Relaxed point defects in La3Pd3Sb4 (I-43d)

Each is one defect in a periodic cell, named by the atoms that it adds and removes. Nearby atoms may have rearranged, and its site needn't be the most stable one. Unless it was free, the lattice is the bulk crystal's, which may come from another functional.

One Pd vacancy (La18Pd17Sb24), relaxed in r2SCAN+rVV10:
59
Lattice="0 -9.9949 0 -14.9924 4.9975 -4.9975 -29.9847 0 -19.9898" pbc="T T T"
Sb -41.671 1.694 -23.291
La -41.226 -4.997 -22.489
La -38.74 0 -22.489
Sb -38.296 -3.278 -21.677
La -35.034 -2.612 -21.317
Sb -34.167 -5.809 -20.769
Sb -35.773 0.781 -20.795
La -37.43 3.826 -20.103
Pd -32.474 -3.747 -19.993
La -32.487 1.265 -19.972
Sb -29.183 -9.191 -19.191
Sb -30.792 -5.8 -19.185
La -29.986 -2.492 -18.736
Pd -34.998 2.487 -18.722
Sb -33.299 -1.702 -18.327
La -33.723 -4.997 -17.491
Pd -28.735 -4.997 -17.491
Pd -31.244 0 -17.491
Sb -26.679 -6.692 -16.688
Pd -24.997 -2.495 -16.241
La -29.986 2.492 -16.246
Sb -30.792 -4.195 -15.797
Sb -29.183 -0.804 -15.791
Pd -22.473 -6.228 -14.98
La -27.485 -3.752 -14.986
Pd -27.483 1.239 -14.989
Sb -24.172 -4.161 -14.196
Sb -25.752 -0.799 -14.188
La -24.984 2.517 -13.758
Sb -21.698 -8.301 -13.274
Pd -26.227 -4.997 -12.494
La -21.239 -4.997 -12.494
Pd -23.723 0 -12.494
Sb -18.307 -3.295 -11.657
Sb -21.698 -1.693 -11.713
Pd -20.005 -7.484 -11.263
La -17.494 -6.262 -10.013
Pd -22.473 -3.767 -10.007
Pd -17.481 -1.25 -9.991
Sb -19.175 0.811 -9.216
Sb -20.78 4.217 -9.19
Pd -14.996 -7.493 -8.735
La -20.041 -2.385 -8.668
Sb -16.726 -3.303 -8.295
Sb -13.296 -1.7 -8.301
La -13.743 -4.997 -7.496
La -16.245 0 -7.496
Sb -13.296 1.7 -6.692
Sb -16.726 3.303 -6.697
Pd -14.996 -2.502 -6.257
La -9.992 -7.514 -6.231
Sb -10.76 -4.199 -5.802
Sb -9.179 -0.836 -5.794
Pd -12.49 -6.236 -5.001
La -12.492 -1.245 -5.004
La -7.445 -3.826 -4.884
Pd -10.005 -2.502 -3.749
Sb -8.311 -6.717 -3.31
Pd -3.763 0 -2.499
